Relaxed structures: Sn(100) on ZnO(10−10) (wurtzite structure)

The metal film is strained to fit the substrate, and the learned potential PET-MAD placed it. DFT then relaxed the substrate's upper half and the film's two nearest planes, with the rest of the film rigid.

The strained film alone (48 Sn atoms), relaxed in r2SCAN+rVV10:
48
Lattice="3.2252 5.1955 0 -16.1258 10.391 0 0 0 28.5591" pbc="T T F"
Sn -0.526 1.422 14.415
Sn -3.196 3.16 14.403
Sn 1.236 3.928 14.413
Sn -5.897 4.879 14.392
Sn -1.457 5.683 14.405
Sn -8.561 6.64 14.384
Sn -4.154 7.4 14.417
Sn -11.29 8.35 14.406
Sn -6.796 9.16 14.404
Sn -13.949 10.075 14.375
Sn -9.521 10.865 14.447
Sn -12.218 12.611 14.416
Sn -1.937 2.336 17.092
Sn -4.616 4.069 17.079
Sn -0.07 4.773 17.068
Sn -7.309 5.812 17.08
Sn -2.753 6.506 17.092
Sn -10.023 7.524 17.059
Sn -5.441 8.246 17.084
Sn -12.692 9.271 17.063
Sn -8.129 9.945 17.095
Sn -15.372 10.987 17.081
Sn -10.833 11.706 17.109
Sn -13.516 13.431 17.084
Sn -0.122 1.17 20.02
Sn -2.81 2.902 20.02
Sn 0.818 4.201 20.02
Sn -5.498 4.634 20.02
Sn -1.869 5.933 20.02
Sn -8.185 6.366 20.02
Sn -4.557 7.665 20.02
Sn -10.873 8.098 20.02
Sn -7.245 9.397 20.02
Sn -13.561 9.83 20.02
Sn -9.932 11.128 20.02
Sn -12.62 12.86 20.02
Sn -2.138 2.469 22.954
Sn -4.826 4.201 22.954
Sn 0.146 4.634 22.954
Sn -7.513 5.933 22.954
Sn -2.541 6.366 22.954
Sn -10.201 7.665 22.954
Sn -5.229 8.098 22.954
Sn -12.889 9.397 22.954
Sn -7.916 9.83 22.954
Sn -15.576 11.129 22.954
Sn -10.604 11.561 22.954
Sn -13.292 13.293 22.954

The substrate's slab alone (42 O and 42 Zn atoms), relaxed in r2SCAN+rVV10:
84
Lattice="3.2252 5.1955 0 -16.1258 10.391 0 0 0 28.5591" pbc="T T F"
O 0 1.986 5.5
O -9.675 7.181 5.5
O -6.45 7.181 5.5
O -3.225 7.181 5.5
O 0 7.181 5.5
O -12.9 12.377 5.5
O -9.675 12.377 5.5
Zn -0.003 0.167 5.771
Zn -6.453 5.362 5.771
Zn -3.228 5.362 5.771
Zn -0.003 5.362 5.771
Zn -12.904 10.557 5.771
Zn -9.678 10.557 5.771
Zn -6.453 10.557 5.771
Zn -1.612 2.583 6.318
Zn -11.287 7.779 6.318
Zn -8.062 7.779 6.318
Zn -4.837 7.779 6.318
Zn -1.612 7.779 6.318
Zn -14.512 12.974 6.318
Zn -11.287 12.974 6.318
O -4.84 4.55 6.381
O -1.615 4.55 6.381
O 1.61 4.55 6.381
O -14.516 9.746 6.381
O -11.291 9.746 6.381
O -8.066 9.746 6.381
O -4.84 9.746 6.381
O -1.613 1.973 8.28
Zn -8.063 5.197 8.28
Zn -4.838 5.197 8.28
Zn -1.613 5.197 8.28
Zn 1.613 5.197 8.28
O -8.063 7.169 8.28
O -4.838 7.169 8.28
O -1.613 7.169 8.28
Zn -14.513 10.393 8.28
Zn -11.288 10.393 8.28
Zn -8.063 10.393 8.28
O -14.513 12.364 8.28
O -11.288 12.364 8.28
O -8.063 12.364 8.28
Zn -3.226 2.618 9.129
Zn -0.001 2.618 9.129
Zn -9.677 7.813 9.129
Zn -6.452 7.813 9.129
Zn -3.226 7.813 9.129
Zn -12.902 13.009 9.129
Zn -9.677 13.009 9.129
O -6.451 4.583 9.18
O -3.226 4.583 9.18
O -0.001 4.583 9.18
O -12.901 9.778 9.18
O -9.676 9.778 9.18
O -6.451 9.779 9.18
O -12.901 14.974 9.18
O 0 1.987 11.044
O -9.675 7.182 11.044
O -6.45 7.182 11.044
O -3.225 7.182 11.044
O 0 7.182 11.044
O -12.901 12.378 11.044
O -9.675 12.378 11.044
Zn -0.001 0.02 11.136
Zn -6.451 5.216 11.136
Zn -3.226 5.216 11.136
Zn -0.001 5.216 11.136
Zn -12.901 10.411 11.136
Zn -9.676 10.411 11.136
Zn -6.451 10.411 11.136
Zn -1.612 2.797 11.659
Zn 1.613 2.797 11.659
Zn -11.288 7.993 11.659
Zn -8.063 7.993 11.659
Zn -4.838 7.993 11.659
Zn -1.612 7.993 11.659
Zn -11.288 13.188 11.659
O -4.839 4.617 11.955
O -1.613 4.617 11.955
O 1.612 4.617 11.955
O -14.514 9.812 11.955
O -11.289 9.812 11.955
O -8.064 9.812 11.955
O -4.838 9.812 11.955

The strained film alone (48 Sn atoms), relaxed in r2SCAN+rVV10:
48
Lattice="3.2252 5.1955 0 -16.1258 10.391 0 0 0 28.5591" pbc="T T F"
Sn -0.565 0.68 14.448
Sn -3.252 2.411 14.448
Sn 1.189 3.192 14.447
Sn -5.94 4.143 14.448
Sn -1.499 4.924 14.447
Sn -8.628 5.875 14.448
Sn -4.187 6.656 14.447
Sn -11.315 7.607 14.448
Sn -6.874 8.387 14.447
Sn -14.003 9.339 14.448
Sn -9.562 10.119 14.447
Sn -12.25 11.851 14.447
Sn -1.953 1.576 17.121
Sn -4.64 3.308 17.121
Sn -0.104 4.024 17.121
Sn -7.328 5.04 17.121
Sn -2.791 5.756 17.121
Sn -10.016 6.772 17.121
Sn -5.479 7.488 17.121
Sn -12.703 8.504 17.121
Sn -8.167 9.22 17.121
Sn -15.391 10.236 17.121
Sn -10.854 10.951 17.121
Sn -13.542 12.683 17.121
Sn -0.156 0.418 20.061
Sn -2.844 2.15 20.061
Sn 0.785 3.449 20.061
Sn -5.531 3.882 20.061
Sn -1.903 5.18 20.061
Sn -8.219 5.613 20.061
Sn -4.591 6.912 20.061
Sn -10.907 7.345 20.061
Sn -7.278 8.644 20.061
Sn -13.594 9.077 20.061
Sn -9.966 10.376 20.061
Sn -12.654 12.108 20.061
Sn -2.172 1.717 22.995
Sn -4.86 3.449 22.995
Sn 0.113 3.882 22.995
Sn -7.547 5.181 22.995
Sn -2.575 5.613 22.995
Sn -10.235 6.912 22.995
Sn -5.263 7.345 22.995
Sn -12.922 8.644 22.995
Sn -7.95 9.077 22.995
Sn -15.61 10.376 22.995
Sn -10.638 10.809 22.995
Sn -13.326 12.541 22.995
